Relaxed structures from a DFT study of these cases:
- an O vacancy with added N near the interface of amorphous SiO2 on amorphous InGaZnO4
- an O vacancy near the interface of amorphous SiO2 on amorphous InGaZnO4

They can include metastable forms and reference structures, such as a clean host or a free molecule. Learned potentials proposed many of the starting structures, and made any amorphous part.

A periodic cell (Ga20In20NO149Si35Zn20, charge +2, net moment 1 μB), relaxed in r2SCAN:
245
Lattice="11 0 0 0 11 0 0 0 26.3236" pbc="T T T"
Si 9.297 10.158 0.095
O 7.605 10.045 0.162
O 4.639 10.335 0.266
O 6.704 1.967 0.389
O 9.748 0.62 0.463
Zn 0.482 5.841 0.545
O 1.535 7.54 0.498
Zn 8.818 2.218 0.628
O 4.628 3.839 0.565
Ga 6.268 0.237 0.71
O 2.116 2.606 0.718
O 1.942 10.491 0.771
In 5.425 5.864 0.926
O 9.59 6.057 1.032
O 6.738 7.483 1.175
O 9.976 9.107 1.165
Ga 0.844 8.877 1.829
Zn 2.988 3.982 1.943
In 8.721 7.602 2
In 1.783 1.127 2.154
O 9.036 3.307 2.194
O 1.054 4.862 2.228
Zn 4.493 9.58 2.41
O 6.069 10.947 2.481
O 4.297 5.529 2.675
O 2.515 8.584 2.784
Ga 10.635 3.785 2.896
O 10.81 7.632 3.145
O 0.647 10.437 3.104
O 3.427 0.061 3.201
O 6.005 3.007 3.156
O 0.488 2.237 3.424
O 3.175 2.68 3.41
Zn 7.856 2.642 3.531
Zn 3.535 7.135 3.592
Ga 5.531 4.643 3.795
O 8.121 8.601 3.781
In 4.978 1.339 3.887
Zn 0.727 6.07 3.864
Zn 7.353 10.388 3.869
O 7.013 5.765 4.014
O 4.979 8.423 3.954
Ga 2.182 9.978 4.096
O 8.554 0.912 4.212
O 10.223 4.756 4.511
In 10.638 0.714 4.621
Zn 6.574 7.559 4.601
O 2.359 6.301 4.91
In 9.916 8.321 4.921
Ga 2.518 2.365 5.103
O 6.033 0.02 5.203
O 1.805 0.685 5.334
O 4.763 4.763 5.473
O 7.304 3.245 5.551
In 8.238 5.171 5.625
O 2.667 9.11 5.631
Zn 4.882 9.453 5.746
O 10.872 9.92 5.764
O 4.26 2.096 5.871
O 1.831 3.705 6.221
Zn 10.822 3.803 6.184
Ga 3.096 5.089 6.192
O 0.189 7.122 6.22
In 7.928 1.294 6.293
O 10.164 1.973 6.27
O 8.578 7.24 6.265
Ga 1.931 7.641 6.467
O 6.002 7.927 6.587
Ga 5.603 3.537 6.662
O 8.277 10.277 6.801
In 1.924 10.596 7.164
O 9.489 4.874 7.362
O 3.116 6.494 7.406
Ga 7.55 8.659 7.399
O 4.162 10.24 7.427
Ga 4.462 1.052 7.522
O 6.141 1.835 7.536
Zn 10.043 9.965 7.542
O 6.641 4.924 7.582
Ga 10.037 6.779 7.655
Zn 5.224 6.646 7.911
O 4.036 3.997 7.952
O 2.725 1.367 8.136
O 1.653 8.707 8.193
Zn 10.455 1.8 8.263
O 8.517 2.175 8.341
O 0.297 0.071 8.462
Ga 2.455 3.117 8.53
O 9.257 8.34 8.502
Ga 7.992 3.991 8.562
O 0.626 3.332 8.852
O 0.328 6.273 8.941
O 6.797 9.309 8.993
Ga 6.786 1.426 9.296
In 2.264 7.077 9.43
In 4.763 9.617 9.417
O 4.411 7.601 9.497
O 5.008 0.721 9.569
Ga 10.763 4.726 9.715
Zn 4.958 4.095 9.812
O 6.733 3.2 9.921
O 8.908 4.863 9.967
Zn 1.008 9.73 9.951
In 8.487 9.633 10.205
O 3.259 3.067 10.319
O 5.967 5.68 10.511
O 7.702 0.523 10.614
O 3.156 5.728 10.743
O 2.934 10.121 10.673
O 10.374 10.239 10.873
In 3.365 1.119 10.988
Ga 7.633 5.465 11.224
O 1.401 8.08 11.229
Ga 4.651 6.659 11.337
O 0.465 4.887 11.433
O 9.752 2.347 11.483
O 7.568 8.251 11.547
Zn 2.336 4.191 11.583
In 7.717 2.312 11.811
Ga 10.615 0.769 11.865
O 1.356 1.469 11.97
N 8.201 7.144 11.959
O 5.678 1.966 12.151
O 4.696 8.33 12.215
Zn 10.421 3.762 12.637
O 7.591 4.271 12.621
In 0.527 6.73 12.553
In 2.709 9.108 12.681
O 3.684 0.665 13.129
O 4.638 5.48 13.117
O 9.748 10.84 13.424
Si 5.218 1.141 13.466
O 2.479 4.028 13.518
O 2.347 6.767 13.52
O 6.166 10.728 13.598
O 10.157 5.501 13.69
Zn 8.795 7.526 13.733
O 10.538 8.272 13.694
Ga 5.58 8.92 13.728
O 1.303 10.232 13.796
In 1.916 1.831 13.976
In 6.01 4.015 13.998
Si 3.209 5.455 13.959
O 8.216 2.01 14.114
O 10.857 2.592 14.131
Si 10.798 9.801 14.17
Zn 7.944 0.115 14.257
O 6.935 7.957 14.527
O 5.333 2.192 14.675
O 3.986 9.095 14.67
Si 9.502 2.471 15.017
Si 9.827 5.357 15.284
O 6.41 5.376 15.418
O 3.511 5.534 15.54
O 9.13 3.944 15.6
O 8.753 6.585 15.584
Si 7.093 6.754 15.697
O 10.326 9.895 15.737
O 2.228 1.932 15.93
O 0.166 5.558 16.128
O 9.801 1.45 16.232
Si 4.028 9.614 16.228
O 5.373 10.531 16.297
O 7.905 10.744 16.416
O 2.724 10.441 16.645
Si 9.539 10.929 16.703
O 4.506 3.644 17.011
Si 3.671 5.016 17.063
O 6.681 7.372 17.111
Si 2.477 0.973 17.177
O 4.26 8.4 17.245
Si 6.509 0.104 17.282
O 6.33 1.694 17.466
O 2.177 4.852 17.683
Si 0.667 5.434 17.663
Si 4.987 2.467 17.995
O 4.543 6.001 18.017
Si 5.306 7.415 17.985
O 3.782 1.389 18.065
O 1.211 0.982 18.173
O 0.624 6.946 18.248
O 9.915 10.714 18.234
O 10.641 4.492 18.488
O 6.529 10.391 18.722
Si 10.912 0.713 19.072
O 10.044 2.053 19.31
O 5.355 3.095 19.437
O 5.802 7.978 19.425
O 2.616 8.035 19.616
Si 1.146 7.359 19.714
Si 10.36 3.558 19.786
Si 5.895 9.532 19.948
O 4.351 9.904 20.281
O 3.136 4.081 20.427
O 0.168 8.419 20.445
O 0.33 0.047 20.462
O 1.255 6.007 20.578
O 0.683 3.476 20.702
Si 4.707 3.871 20.689
O 9.133 4.131 20.692
O 5.323 5.359 20.898
Si 3.337 8.787 20.865
Si 1.77 4.579 21.109
Si 0.623 9.72 21.321
O 6.708 9.774 21.305
O 2.191 9.557 21.699
O 4.058 7.644 21.767
O 4.924 3.007 22.032
Si 5.047 6.408 22.1
Si 8.816 3.99 22.276
O 7.513 3.078 22.516
O 6.489 7.01 22.464
O 1.94 4.75 22.698
O 10.836 9.83 22.703
Si 6.747 10.399 22.824
O 6.071 0.864 22.891
O 8.912 8.077 22.853
Si 6.092 2.464 23.001
O 10.142 3.432 23.009
O 8.555 5.441 23.001
O 8.334 10.64 23.101
Si 7.883 6.906 23.229
O 4.409 5.563 23.353
Si 9.443 9.515 23.41
Si 2.946 5.083 23.904
O 6.073 9.438 23.918
O 5.753 2.944 24.514
Si 10.561 3.462 24.578
O 2.409 6.372 24.744
O 0.731 2.371 24.808
O 2.977 3.717 24.785
O 7.628 6.949 24.843
O 9.702 9.494 24.998
O 2.839 9.131 25.087
O 2.996 0.965 25.169
O 10.914 4.955 25.166
O 9.131 3.21 25.344
Si 2.233 2.412 25.425
In 8.726 5.303 25.68
Si 2.765 7.618 25.719
In 6.271 8.453 25.667
Si 3.082 10.513 25.932
Si 5.928 3.283 26.081
O 4.324 7.363 26.235
O 6.874 4.608 26.31

A periodic cell (Ga20In20NO149Si35Zn20, charge +3, net moment 2 μB), relaxed in r2SCAN:
245
Lattice="11 0 0 0 11 0 0 0 26.3236" pbc="T T T"
Si 9.338 10.149 0.094
O 7.643 10.03 0.173
O 4.705 10.316 0.196
O 6.737 1.957 0.418
O 9.793 0.61 0.468
Zn 0.492 5.866 0.49
O 1.577 7.539 0.481
Zn 8.856 2.2 0.554
O 4.659 3.814 0.586
Ga 6.297 0.217 0.7
O 2.148 2.554 0.705
O 2.03 10.447 0.78
In 5.433 5.861 0.91
O 9.594 6.075 0.985
O 6.668 7.535 1.164
O 10.026 9.104 1.161
Ga 0.94 8.845 1.806
Zn 3.042 3.941 1.906
In 8.668 7.633 1.867
In 1.879 1.08 2.149
O 9.102 3.333 2.109
O 1.137 4.84 2.131
Zn 4.59 9.512 2.506
O 6.088 10.92 2.482
O 4.328 5.517 2.674
Ga 10.739 3.748 2.769
O 2.702 8.557 2.78
O 0.007 7.587 3.057
O 0.733 10.37 3.11
O 6.065 2.983 3.211
O 3.512 0.037 3.26
O 0.515 2.183 3.325
Zn 7.907 2.579 3.359
O 3.211 2.651 3.406
Zn 3.691 7.119 3.677
O 8.194 8.629 3.659
Ga 5.569 4.645 3.781
Zn 0.925 6.036 3.763
Zn 7.439 10.387 3.799
In 5.045 1.317 3.931
O 7.036 5.781 3.876
O 5.131 8.399 4.131
Ga 2.262 9.932 4.081
O 8.577 0.951 4.186
O 10.407 4.702 4.407
In 10.668 0.739 4.573
In 10.015 8.266 4.744
Zn 6.803 7.551 4.753
O 2.451 6.292 4.945
Ga 2.578 2.337 5.111
In 8.478 5.122 5.247
O 6.221 0.036 5.251
O 1.769 0.693 5.353
O 4.805 4.757 5.467
O 7.378 3.355 5.642
O 2.654 9.149 5.669
O 10.54 9.979 5.683
Zn 5.013 9.472 5.813
O 4.295 2.037 5.868
O 8.634 7.12 5.924
Zn 10.907 3.763 6.137
O 1.875 3.686 6.217
O 0.249 7.181 6.161
In 7.92 1.333 6.267
O 10.134 1.986 6.255
Ga 3.16 5.079 6.27
Ga 1.988 7.637 6.468
Ga 5.69 3.631 6.673
O 6.125 7.993 6.785
O 9.528 4.909 7.205
In 1.999 10.632 7.185
O 3.149 6.527 7.447
Ga 10.03 6.793 7.498
Zn 10.025 10.016 7.499
O 4.272 10.263 7.455
O 8.106 10.605 7.523
Ga 4.532 1.096 7.574
O 6.163 1.988 7.563
Ga 7.475 8.829 7.684
O 6.533 4.971 7.776
O 3.968 4.014 7.918
Zn 5.308 6.683 8.108
O 2.774 1.373 8.165
O 1.655 8.769 8.197
Zn 10.441 1.829 8.251
Ga 8.131 4.154 8.303
O 9.226 8.334 8.285
O 0.307 0.113 8.408
O 8.529 2.335 8.38
Ga 2.415 3.114 8.524
O 0.598 3.37 8.862
O 0.289 6.319 8.872
Ga 6.909 1.591 9.289
In 2.218 7.132 9.425
O 6.832 9.01 9.448
O 5.123 0.776 9.528
In 4.802 9.671 9.507
O 4.338 7.676 9.568
Zn 4.904 4.143 9.721
Ga 10.744 4.799 9.705
O 8.874 4.924 9.854
Zn 1.076 9.846 9.937
O 6.694 3.283 10.144
In 8.62 9.79 10.152
O 3.238 3.119 10.313
O 5.836 5.745 10.485
O 7.705 0.577 10.627
O 2.988 10.255 10.681
O 3.031 5.785 10.79
O 10.445 10.385 10.86
In 3.529 1.217 11.034
Ga 7.398 4.993 11.011
O 9.015 7.621 11.04
O 1.426 8.2 11.231
O 0.374 4.956 11.449
Ga 4.537 6.689 11.391
O 9.648 2.409 11.554
Zn 2.243 4.198 11.577
N 8.174 7.004 11.719
Ga 10.618 0.888 11.917
O 1.366 1.561 12.006
In 7.619 2.187 11.992
O 5.514 1.758 12.148
O 4.659 8.365 12.262
In 0.495 6.829 12.502
Zn 10.297 3.854 12.661
O 7.455 4.226 12.674
In 2.695 9.291 12.682
O 4.562 5.512 13.146
O 3.58 0.518 13.247
O 9.614 10.861 13.376
Si 5.109 1.028 13.546
O 2.428 4.03 13.516
O 10.297 8.272 13.548
O 2.24 6.761 13.566
O 10.016 5.577 13.713
Zn 8.655 7.307 13.662
O 6.105 10.655 13.69
Ga 5.478 8.856 13.838
O 1.141 10.191 13.758
In 1.855 1.907 14.012
Si 3.119 5.468 13.978
O 10.77 2.617 14.117
In 5.876 4.035 14.081
Si 10.63 9.772 14.095
O 8.121 1.99 14.181
Zn 7.873 0.083 14.363
O 6.878 7.815 14.45
O 5.247 2.168 14.664
O 3.9 9.041 14.759
Si 9.442 2.466 15.038
Si 9.767 5.364 15.332
O 6.374 5.322 15.52
O 3.472 5.513 15.549
O 9.083 3.938 15.627
O 8.689 6.575 15.664
Si 7.034 6.722 15.741
O 10.179 9.837 15.673
O 2.193 1.995 15.953
O 0.131 5.551 16.13
O 9.77 1.408 16.211
Si 3.939 9.621 16.297
O 5.305 10.516 16.335
O 7.844 10.732 16.442
O 2.644 10.489 16.647
Si 9.492 10.891 16.694
O 4.484 3.646 17.02
Si 3.631 5.007 17.078
O 6.554 7.458 17.066
Si 2.425 1.021 17.196
Si 6.449 0.095 17.312
O 4.142 8.442 17.355
O 6.284 1.688 17.466
O 2.139 4.826 17.688
Si 0.633 5.418 17.673
Si 4.955 2.471 18.015
O 4.497 6.008 18.018
Si 5.222 7.439 18.017
O 3.739 1.405 18.082
O 1.155 1.047 18.178
O 9.911 10.685 18.211
O 0.607 6.925 18.266
O 10.599 4.466 18.474
O 6.49 10.387 18.745
Si 10.867 0.713 19.07
O 9.97 2.034 19.32
O 5.343 3.095 19.449
O 5.78 7.966 19.444
Si 1.126 7.33 19.74
O 2.601 7.995 19.66
Si 10.321 3.541 19.782
Si 5.872 9.519 19.973
O 4.331 9.889 20.311
O 0.309 0.029 20.441
O 3.113 4.05 20.42
O 0.149 8.399 20.459
O 1.218 5.97 20.594
O 0.66 3.439 20.674
Si 4.685 3.869 20.699
O 9.114 4.148 20.691
O 5.28 5.367 20.89
Si 3.315 8.775 20.898
Si 1.744 4.537 21.106
Si 0.601 9.712 21.316
O 6.715 9.77 21.306
O 2.165 9.557 21.709
O 4.044 7.647 21.811
O 4.917 3.022 22.049
Si 5.03 6.402 22.111
Si 8.813 3.997 22.277
O 7.511 3.085 22.521
O 6.481 6.988 22.463
O 1.932 4.69 22.696
O 10.811 9.844 22.693
Si 6.74 10.404 22.819
O 6.064 0.869 22.872
O 8.896 8.078 22.856
Si 6.092 2.466 23.003
O 10.156 3.436 22.977
O 8.556 5.438 23.034
O 8.319 10.642 23.13
Si 7.87 6.908 23.239
O 4.399 5.544 23.358
Si 9.432 9.515 23.413
Si 2.936 5.057 23.895
O 6.045 9.439 23.893
O 5.772 2.92 24.53
Si 10.579 3.453 24.544
O 2.379 6.356 24.713
O 0.743 2.36 24.792
O 2.987 3.705 24.798
O 7.61 6.958 24.853
O 9.725 9.484 24.995
O 3.007 0.938 25.144
O 10.919 4.943 25.145
O 2.867 9.114 25.052
O 9.135 3.199 25.289
Si 2.246 2.384 25.409
In 8.734 5.29 25.632
In 6.224 8.473 25.64
Si 2.782 7.6 25.673
Si 3.135 10.489 25.901
Si 5.956 3.267 26.092
O 4.334 7.317 26.168
O 6.895 4.598 26.319

A periodic cell (Ga20In20NO149Si35Zn20, charge +1), relaxed in r2SCAN:
245
Lattice="11 0 0 0 11 0 0 0 26.3236" pbc="T T T"
Si 9.307 10.142 0.097
O 4.734 10.344 0.067
O 7.614 10.031 0.158
O 9.751 0.613 0.439
O 6.709 1.96 0.406
O 1.533 7.544 0.501
Zn 8.838 2.213 0.611
O 4.626 3.824 0.559
Zn 0.455 5.847 0.55
Ga 6.273 0.222 0.707
O 2.151 2.569 0.71
O 2.078 10.485 0.803
In 5.394 5.862 0.929
O 9.554 6.1 0.976
O 6.628 7.536 1.161
O 9.985 9.102 1.173
In 8.624 7.624 1.901
Ga 0.899 8.797 1.878
Zn 3.006 3.939 1.961
O 9.042 3.358 2.144
In 1.896 1.079 2.178
O 1.079 4.823 2.172
O 6.058 10.854 2.471
Zn 4.613 9.445 2.642
O 4.303 5.479 2.689
Ga 10.686 3.721 2.834
O 2.691 8.524 2.805
O 10.949 7.566 3.094
O 0.713 10.318 3.139
O 5.981 2.943 3.151
O 0.434 2.11 3.264
O 3.516 10.993 3.305
O 3.131 2.592 3.417
Zn 7.849 2.637 3.437
Zn 3.642 7.065 3.727
O 8.14 8.595 3.673
Ga 5.562 4.604 3.803
Zn 7.449 10.373 3.803
O 7.029 5.721 3.928
Zn 0.831 6.002 3.853
In 5.048 1.274 3.976
Ga 2.248 9.909 4.114
O 8.543 0.957 4.154
O 5.11 8.301 4.211
O 10.369 4.66 4.469
In 10.633 0.711 4.587
Zn 6.813 7.483 4.849
In 9.951 8.265 4.794
O 2.405 6.231 4.956
Ga 2.555 2.272 5.154
O 6.219 10.956 5.244
O 1.718 0.627 5.37
In 8.425 5.047 5.407
O 7.325 3.267 5.527
O 4.783 4.675 5.477
O 2.57 9.096 5.69
O 10.176 10.036 5.742
O 4.258 1.941 5.876
O 8.602 7.057 5.923
Zn 5.044 9.403 5.874
O 10.146 1.989 6.228
O 1.873 3.642 6.22
O 0.184 7.191 6.168
In 7.966 1.319 6.26
Zn 10.899 3.79 6.267
Ga 3.151 5.034 6.29
Ga 1.925 7.59 6.518
Ga 5.676 3.575 6.718
O 6.173 7.979 6.868
In 2.031 10.587 7.236
O 9.495 4.86 7.318
O 6.202 1.91 7.503
O 3.039 6.448 7.455
Ga 9.974 6.757 7.532
O 4.254 10.198 7.465
Ga 4.578 1.026 7.615
O 6.618 4.926 7.721
Zn 9.938 10.046 7.652
O 7.943 10.72 7.718
Ga 7.443 8.895 7.823
O 4.036 3.965 7.936
O 2.819 1.335 8.199
Zn 10.513 1.816 8.244
O 1.671 8.723 8.228
Zn 5.571 6.596 8.294
O 9.182 8.322 8.289
O 0.335 0.088 8.403
O 8.619 2.232 8.371
Ga 2.483 3.085 8.567
Ga 7.988 3.978 8.626
O 0.654 3.367 8.821
O 0.309 6.285 8.821
Ga 7.087 1.188 9.178
In 2.25 7.022 9.412
O 5.197 0.645 9.514
O 4.37 7.582 9.538
O 6.794 8.914 9.549
In 4.772 9.583 9.566
Ga 10.74 4.791 9.681
Zn 5.041 4.008 9.819
O 6.756 3.048 9.887
O 8.883 4.903 9.977
Zn 1.047 9.718 9.955
O 3.321 3.052 10.329
O 5.982 5.712 10.466
In 8.564 9.357 10.629
O 7.794 0.401 10.731
O 3.15 5.671 10.721
O 3.009 10.195 10.733
O 10.436 10.291 10.845
In 3.531 1.15 11.049
O 9.722 7.402 11.119
Ga 7.683 5.68 11.235
O 1.51 8.12 11.164
Ga 4.604 6.63 11.347
O 0.475 4.874 11.379
O 9.707 2.389 11.48
Zn 2.294 4.157 11.561
In 7.647 2.34 11.738
N 8.336 7.413 11.741
Ga 10.608 0.829 11.819
O 1.354 1.527 11.957
O 5.575 1.908 12.113
O 4.702 8.342 12.218
In 0.35 6.834 12.38
O 7.493 4.349 12.534
Zn 10.395 3.809 12.602
In 2.659 9.079 12.694
O 4.569 5.55 13.107
O 3.639 0.698 13.243
O 2.212 6.775 13.445
O 9.694 10.828 13.375
Si 5.177 1.177 13.509
O 2.459 4.035 13.506
O 10.09 5.524 13.634
Zn 8.675 7.605 13.612
O 6.116 10.754 13.635
O 10.465 8.276 13.792
Ga 5.49 8.964 13.766
O 1.249 10.237 13.777
Si 3.108 5.502 13.917
In 1.859 1.869 13.966
In 5.984 4.108 13.959
O 8.168 2.057 14.061
O 10.805 2.634 14.125
Zn 7.927 0.16 14.171
Si 10.745 9.815 14.17
O 6.856 7.986 14.498
O 5.36 2.278 14.656
O 3.895 9.1 14.693
Si 9.433 2.534 14.983
Si 9.763 5.415 15.218
O 6.332 5.427 15.429
O 3.424 5.593 15.505
O 8.689 6.637 15.525
O 9.049 4.009 15.553
Si 7.044 6.799 15.672
O 10.3 10.006 15.739
O 2.151 1.963 15.931
O 0.085 5.595 16.104
O 9.695 1.539 16.232
Si 3.945 9.653 16.238
O 5.286 10.58 16.277
O 7.838 10.785 16.386
Si 9.465 0.008 16.683
O 2.644 10.475 16.67
O 4.436 3.683 16.987
Si 3.606 5.06 17.017
O 6.63 7.43 17.085
Si 6.446 0.14 17.243
Si 2.399 1.016 17.181
O 4.205 8.456 17.266
O 6.259 1.728 17.442
Si 0.604 5.464 17.626
O 2.116 4.883 17.652
Si 4.921 2.507 17.969
O 4.486 6.04 17.975
Si 5.258 7.45 17.963
O 3.71 1.437 18.063
O 1.139 1.031 18.189
O 0.588 6.97 18.234
O 9.824 10.783 18.222
O 10.587 4.528 18.477
O 6.472 10.415 18.68
Si 10.831 0.754 19.072
O 9.97 2.097 19.332
O 5.314 3.125 19.412
O 5.764 7.997 19.409
O 2.595 8.057 19.603
Si 1.127 7.374 19.695
Si 10.309 3.605 19.78
Si 5.87 9.555 19.916
O 4.334 9.93 20.28
O 3.094 4.052 20.43
O 0.145 8.429 20.428
O 0.244 0.061 20.454
O 1.253 6.025 20.563
O 0.637 3.504 20.686
Si 4.673 3.881 20.677
O 9.104 4.2 20.705
O 5.251 5.384 20.871
Si 3.311 8.816 20.85
Si 1.738 4.588 21.098
Si 0.584 9.736 21.299
O 6.717 9.807 21.252
O 2.159 9.602 21.662
O 4.027 7.677 21.765
O 4.928 3.027 22.022
Si 5.004 6.427 22.084
Si 8.801 4.017 22.288
O 6.465 6.991 22.43
O 7.51 3.085 22.512
O 1.903 4.754 22.688
O 10.818 9.813 22.695
Si 6.748 10.404 22.782
O 6.069 0.87 22.867
O 8.879 8.074 22.856
Si 6.089 2.469 22.995
O 10.137 3.457 23
O 8.52 5.447 23.058
O 8.331 10.644 23.085
Si 7.832 6.923 23.246
O 4.366 5.582 23.337
Si 9.426 9.509 23.41
O 6.08 9.406 23.837
Si 2.907 5.095 23.895
O 5.761 2.934 24.515
Si 10.553 3.47 24.573
O 2.352 6.387 24.719
O 0.723 2.381 24.808
O 2.958 3.73 24.776
O 7.557 6.974 24.852
O 9.702 9.484 24.992
O 2.981 0.964 25.119
O 2.822 9.133 25.064
O 10.897 4.96 25.164
O 9.117 3.207 25.321
Si 2.232 2.409 25.418
In 8.698 5.305 25.637
In 6.17 8.506 25.645
Si 2.739 7.623 25.699
Si 3.134 10.519 25.891
Si 5.932 3.273 26.088
O 4.292 7.333 26.186
O 6.865 4.609 26.314

A periodic cell (Ga20In20NO149Si35Zn20, charge +2, net moment 1 μB), relaxed in r2SCAN:
245
Lattice="11 0 0 0 11 0 0 0 26.3236" pbc="T T T"
O 6.871 4.604 0
Si 9.316 10.144 0.102
O 4.728 10.332 0.093
O 7.623 10.024 0.163
O 6.712 1.956 0.41
O 9.76 0.611 0.465
Zn 0.457 5.855 0.531
O 1.541 7.543 0.488
Zn 8.841 2.21 0.591
O 4.631 3.82 0.566
Ga 6.28 0.216 0.702
O 2.15 2.559 0.704
O 2.068 10.464 0.793
In 5.391 5.862 0.909
O 9.555 6.096 0.973
O 6.605 7.55 1.167
O 9.993 9.1 1.177
Ga 0.918 8.81 1.845
Zn 3.02 3.93 1.936
In 8.608 7.631 1.863
O 9.063 3.353 2.131
In 1.905 1.073 2.162
O 1.099 4.824 2.156
O 6.073 10.857 2.472
Zn 4.623 9.445 2.603
O 4.311 5.488 2.683
Ga 10.704 3.726 2.811
O 2.72 8.523 2.79
O 0.004 7.565 3.08
O 0.736 10.326 3.12
O 6.003 2.947 3.157
O 0.473 2.133 3.277
O 3.528 10.996 3.29
O 3.163 2.599 3.409
Zn 7.865 2.622 3.407
Zn 3.665 7.071 3.718
O 8.156 8.579 3.662
Ga 5.565 4.608 3.786
Zn 0.88 5.999 3.814
Zn 7.468 10.364 3.785
O 7.033 5.725 3.929
In 5.058 1.275 3.958
O 8.555 0.953 4.138
Ga 2.266 9.901 4.092
O 5.125 8.319 4.207
In 10.645 0.709 4.549
O 10.382 4.673 4.451
Zn 6.823 7.493 4.82
In 9.979 8.228 4.759
O 2.424 6.24 4.969
Ga 2.561 2.275 5.13
O 6.248 10.973 5.243
O 1.731 0.631 5.359
In 8.437 5.048 5.374
O 7.338 3.264 5.545
O 4.787 4.674 5.464
O 2.594 9.103 5.679
O 10.201 10.016 5.667
O 4.266 1.943 5.873
O 8.625 7.058 5.937
Zn 5.067 9.425 5.859
In 7.959 1.291 6.243
O 10.148 1.969 6.211
O 1.871 3.637 6.217
Zn 10.895 3.767 6.209
O 0.219 7.201 6.183
Ga 3.158 5.02 6.284
Ga 1.972 7.586 6.5
Ga 5.687 3.562 6.681
O 6.165 7.976 6.869
In 2.048 10.587 7.205
O 9.498 4.851 7.302
O 6.194 1.907 7.509
O 3.143 6.468 7.452
Ga 9.991 6.753 7.514
Zn 9.957 10.036 7.544
O 4.279 10.191 7.471
Ga 4.572 1.021 7.604
O 6.57 4.921 7.723
O 7.973 10.67 7.707
Ga 7.45 8.843 7.835
O 4.016 3.961 7.923
Zn 5.362 6.582 8.128
O 2.82 1.321 8.216
Zn 10.506 1.805 8.213
O 1.704 8.725 8.224
O 8.606 2.238 8.338
O 9.223 8.336 8.293
O 0.332 0.071 8.354
Ga 2.477 3.075 8.564
Ga 8.008 4.003 8.55
O 0.651 3.34 8.847
O 0.304 6.286 8.835
Ga 7.053 1.288 9.175
In 2.235 7.057 9.426
O 5.199 0.653 9.52
O 4.38 7.59 9.558
O 6.872 8.912 9.612
In 4.823 9.583 9.577
Ga 10.744 4.768 9.666
Zn 5.042 4.005 9.771
O 6.782 3.092 9.915
O 8.886 4.899 9.937
Zn 1.123 9.798 9.924
O 3.32 3.079 10.328
In 8.705 9.608 10.376
O 5.918 5.653 10.517
O 7.801 0.469 10.684
O 3.019 10.201 10.727
O 3.077 5.73 10.773
O 10.543 10.405 10.845
In 3.557 1.168 11.043
O 9.319 7.607 11.133
Ga 7.605 5.45 11.203
O 1.423 8.156 11.186
O 0.424 4.941 11.389
Ga 4.582 6.628 11.367
O 9.703 2.429 11.498
Zn 2.265 4.163 11.564
In 7.644 2.297 11.795
Ga 10.659 0.913 11.875
N 8.322 7.096 11.892
O 1.398 1.616 11.975
O 5.561 1.842 12.108
O 4.686 8.34 12.237
In 0.374 6.846 12.423
Zn 10.387 3.839 12.629
O 7.459 4.264 12.603
In 2.657 9.127 12.695
O 4.554 5.554 13.138
O 3.623 0.638 13.241
O 9.664 10.856 13.351
Si 5.159 1.121 13.511
O 2.424 4.069 13.516
O 2.208 6.808 13.482
O 6.115 10.717 13.647
O 10.099 5.554 13.652
Zn 8.627 7.637 13.721
O 10.409 8.305 13.704
Ga 5.463 8.938 13.801
O 1.214 10.254 13.753
Si 3.094 5.523 13.946
In 1.892 1.908 13.992
In 5.923 4.084 14.01
O 8.154 2.036 14.089
O 10.799 2.61 14.109
Si 10.71 9.838 14.134
Zn 7.906 0.146 14.244
O 5.314 2.237 14.65
O 6.829 7.964 14.55
O 3.871 9.094 14.716
Si 9.436 2.516 14.988
Si 9.77 5.413 15.242
O 9.067 3.998 15.547
O 6.334 5.393 15.464
O 3.418 5.594 15.529
O 8.678 6.623 15.558
Si 7.028 6.768 15.726
O 10.252 9.974 15.704
O 2.164 1.979 15.951
O 0.093 5.604 16.116
O 9.713 1.516 16.227
Si 3.937 9.651 16.263
O 5.284 10.572 16.285
O 7.834 10.782 16.397
O 2.639 10.483 16.684
Si 9.467 10.99 16.686
O 4.44 3.683 16.991
Si 3.596 5.053 17.044
O 6.62 7.4 17.133
Si 2.405 1.025 17.202
Si 6.437 0.137 17.26
O 4.203 8.452 17.284
O 6.259 1.727 17.443
Si 0.602 5.463 17.646
O 2.106 4.862 17.665
Si 4.927 2.511 17.982
O 4.465 6.036 18.005
Si 5.24 7.443 18.003
O 3.719 1.439 18.077
O 1.139 1.049 18.197
O 0.599 6.969 18.245
O 9.847 10.764 18.215
O 10.57 4.528 18.475
O 6.467 10.409 18.691
Si 10.832 0.755 19.077
O 9.958 2.091 19.325
O 5.327 3.136 19.417
O 5.752 7.999 19.439
O 2.6 8.058 19.622
Si 1.133 7.373 19.711
Si 10.299 3.599 19.779
Si 5.866 9.559 19.939
O 4.332 9.939 20.301
O 3.095 4.043 20.421
O 0.148 8.427 20.44
O 0.245 0.061 20.456
O 1.256 6.017 20.568
O 0.635 3.496 20.672
Si 4.673 3.887 20.681
O 9.099 4.199 20.706
O 5.242 5.394 20.874
Si 3.31 8.822 20.872
Si 1.738 4.575 21.093
Si 0.583 9.739 21.307
O 6.724 9.814 21.265
O 2.155 9.607 21.678
O 4.025 7.685 21.788
O 4.927 3.035 22.026
Si 5.002 6.431 22.094
Si 8.801 4.019 22.289
O 6.464 6.992 22.442
O 7.51 3.09 22.518
O 1.908 4.729 22.684
O 10.811 9.825 22.698
Si 6.744 10.413 22.794
O 6.064 0.877 22.872
O 8.877 8.08 22.868
Si 6.088 2.475 22.997
O 10.142 3.458 22.992
O 8.525 5.449 23.066
O 8.324 10.649 23.112
O 4.367 5.577 23.344
Si 7.833 6.924 23.252
Si 9.425 9.515 23.419
O 6.061 9.418 23.844
Si 2.907 5.083 23.889
O 5.761 2.937 24.52
Si 10.558 3.462 24.563
O 2.344 6.376 24.708
O 0.725 2.371 24.802
O 2.961 3.723 24.78
O 7.558 6.973 24.861
O 2.831 9.126 25.05
O 9.716 9.489 24.999
O 2.986 0.954 25.122
O 10.898 4.95 25.163
O 9.117 3.199 25.306
Si 2.233 2.399 25.41
In 8.703 5.297 25.627
In 6.165 8.502 25.636
Si 2.742 7.614 25.677
Si 3.134 10.506 25.884
Si 5.937 3.271 26.09
O 4.294 7.323 26.164
